Relaxed structures: CaMg2Rh

Films of CaMg2Rh with (010) faces were cut to different thicknesses. Each has the bulk's composition, and bare surfaces. The in-plane lattice was held at the bulk's, and all atoms relaxed.

CaMg2Rh (Pnma), relaxed in PBEsol:
{"group": "Pnma", "cell": {"a": 7.805, "b": 7.803, "c": 5.621}, "sites": [["Ca", "4c", 0.0337, 0.25, 0.0979], ["Mg", "8d", 0.1662, 0.0576, 0.6058], ["Rh", "4c", 0.1262, 0.75, 0.3842]]}

The (010) surface of CaMg2Rh (Pnma), 3.9 Å film, relaxed in r2SCAN:
8
Lattice="5.6892 0 0 0 7.8627 0 0 0 16.0014" pbc="T T F"
Mg 1.422 2.477 6.425
Mg 1.422 6.408 6.425
Rh 1.554 0.511 8.001
Ca 4.384 0.511 8.001
Rh 1.291 4.443 8.001
Ca 4.15 4.443 8.001
Mg 1.422 2.477 9.577
Mg 1.422 6.408 9.577

The (010) surface of CaMg2Rh (Pnma), 3.9 Å film, relaxed in PBEsol:
8
Lattice="5.621 0 0 0 7.8046 0 0 0 16.0014" pbc="T T F"
Mg 1.405 2.458 6.407
Mg 1.406 6.361 6.407
Rh 1.627 0.507 8.001
Ca 4.411 0.508 8.001
Rh 1.184 4.41 8.001
Ca 4.021 4.41 8.001
Mg 1.405 2.458 9.595
Mg 1.406 6.361 9.595

The (010) surface of CaMg2Rh (Pnma), 7.8 Å film, relaxed in r2SCAN:
16
Lattice="5.6892 0 0 0 7.8627 0 0 0 19.9024" pbc="T T F"
Mg 0.84 2.675 6.553
Mg 2.005 6.606 6.553
Ca 3.508 3.701 7.932
Ca 5.026 7.632 7.932
Rh 2.127 0.949 8.068
Rh 0.718 4.881 8.068
Mg 0.625 2.61 9.513
Mg 2.22 6.542 9.513
Mg 3.47 1.321 10.389
Mg 5.064 5.252 10.389
Rh 4.971 2.982 11.834
Rh 3.562 6.913 11.834
Ca 0.664 0.231 11.97
Ca 2.181 4.162 11.97
Mg 3.685 1.257 13.349
Mg 4.849 5.188 13.349

The (010) surface of CaMg2Rh (Pnma), 7.8 Å film, relaxed in PBEsol:
16
Lattice="5.621 0 0 0 7.8046 0 0 0 19.9024" pbc="T T F"
Mg 0.815 2.65 6.54
Mg 1.996 6.552 6.54
Ca 3.456 3.674 7.935
Ca 4.976 7.576 7.935
Rh 2.127 0.944 8.056
Rh 0.684 4.846 8.056
Mg 0.627 2.59 9.517
Mg 2.184 6.492 9.517
Mg 3.437 1.313 10.386
Mg 4.994 5.215 10.386
Rh 4.937 2.959 11.846
Rh 3.494 6.861 11.846
Ca 0.645 0.229 11.968
Ca 2.165 4.131 11.968
Mg 3.625 1.252 13.363
Mg 4.806 5.155 13.363

The (010) surface of CaMg2Rh (Pnma), 11.7 Å film, relaxed in r2SCAN:
24
Lattice="5.6892 0 0 0 7.8627 0 0 0 23.8034" pbc="T T F"
Mg 0.874 2.682 6.532
Mg 1.97 6.613 6.532
Ca 3.523 3.703 7.932
Ca 5.011 7.634 7.932
Rh 2.103 0.933 8.069
Rh 0.742 4.864 8.069
Mg 0.626 2.611 9.521
Mg 2.219 6.543 9.521
Mg 3.415 1.294 10.409
Mg 5.119 5.225 10.409
Ca 0.539 0.276 11.902
Rh 4.995 2.911 11.902
Ca 2.305 4.207 11.902
Rh 3.539 6.843 11.902
Mg 3.415 1.294 13.395
Mg 5.119 5.225 13.395
Mg 0.626 2.611 14.282
Mg 2.219 6.543 14.282
Rh 2.103 0.933 15.734
Rh 0.742 4.864 15.734
Ca 3.523 3.703 15.871
Ca 5.011 7.634 15.871
Mg 0.874 2.682 17.272
Mg 1.97 6.613 17.272

The (010) surface of CaMg2Rh (Pnma), 11.7 Å film, relaxed in PBEsol:
24
Lattice="5.621 0 0 0 7.8046 0 0 0 23.8034" pbc="T T F"
Mg 0.844 2.657 6.52
Mg 1.966 6.559 6.52
Ca 3.468 3.675 7.936
Ca 4.963 7.577 7.936
Rh 2.106 0.929 8.059
Rh 0.705 4.831 8.059
Mg 0.624 2.587 9.521
Mg 2.187 6.49 9.521
Mg 3.387 1.291 10.404
Mg 5.045 5.194 10.404
Ca 0.54 0.267 11.902
Rh 4.957 2.899 11.902
Ca 2.27 4.169 11.902
Rh 3.475 6.801 11.902
Mg 3.387 1.291 13.399
Mg 5.045 5.194 13.399
Mg 0.624 2.587 14.283
Mg 2.187 6.49 14.283
Rh 2.106 0.929 15.745
Rh 0.705 4.831 15.745
Ca 3.468 3.675 15.868
Ca 4.963 7.577 15.868
Mg 0.844 2.657 17.283
Mg 1.966 6.559 17.283
